ScPt5S (P4/mmm)

This crystal was modelled from ScPd5S (P4/mmm; itself a constructed crystal) by replacing Pd by Pt.

Method
Structure relaxed by PBEsol in a DFT program. Relaxed separately: the hybrid HSE06.

Computing times, on virtual CPUs of a shared AMD EPYC server
Method | k-points | One run
PBEsol | 9×9×5 | 20 s on 1 CPU
r2SCAN | 9×9×5 | 38 s on 1 CPU
HSE03+SOC | 7×7×4 | 86 s on 12 CPUs
HSE06 | 7×7×4 | 31 s on 4 CPUs
One run is the wall time to compute the 7-atom cell from scratch, at fixed geometry with those k-points, plus any analysis of its bands, orbitals and charges, which differs between methods.

The formation energy's elemental references include the S8 molecule. The resistivity is only the part that phonons cause in a perfect, ordered crystal, by the Boltzmann equation with harmonic phonons and no thermal expansion. In tests, half of 74 compounds measured 1.1 to 2 times r2SCAN's value, or 1.2 to 2.1 times PBEsol's, in part from their defects. A quarter measured more, carbides often several times as much, and a few about a third less than was computed. Spin-orbit coupling is left out, and can matter with Pt: in tests with Ta, W, Re, Ir and Pt, leaving it out put the resistivity 4 to 36% low. The mean over directions is the inverse of the mean conductivity, and is near a polycrystal's value. HSE06 tends to make a metal's bands too wide and its moments too large, so a GGA is often nearer to measurement.

Properties
Property | Method and value
Formation energy (eV/atom) | PBEsol gives −0.601, HSE06 gives −0.710
Volume per atom (Å³) | PBEsol gives 15.58, HSE06 gives 15.74
Resistivity from phonons at 300 K (mean over directions), in μΩ cm | PBEsol gives 39.2
Bulk modulus (GPa) | PBEsol gives 205

It has no band gap in PBEsol, and the states at the Fermi level are mainly Pt d. It has none in HSE03+SOC or HSE06 either.

Stability
At 0 K, PBEsol finds no imaginary vibration in a supercell of 126 atoms, though r2SCAN in a DFT program finds an imaginary vibration in a supercell of 126 atoms, which may only come from too few k-points.

Structure
The crystal is tetragonal, P4/mmm (No. 123), with a = 3.959 Å, c = 6.959 Å. Its sites are S 1d (1/2, 1/2, 1/2); Sc 1a (0, 0, 0); Pt 1c (1/2, 1/2, 0), 4i (0, 1/2, 0.284).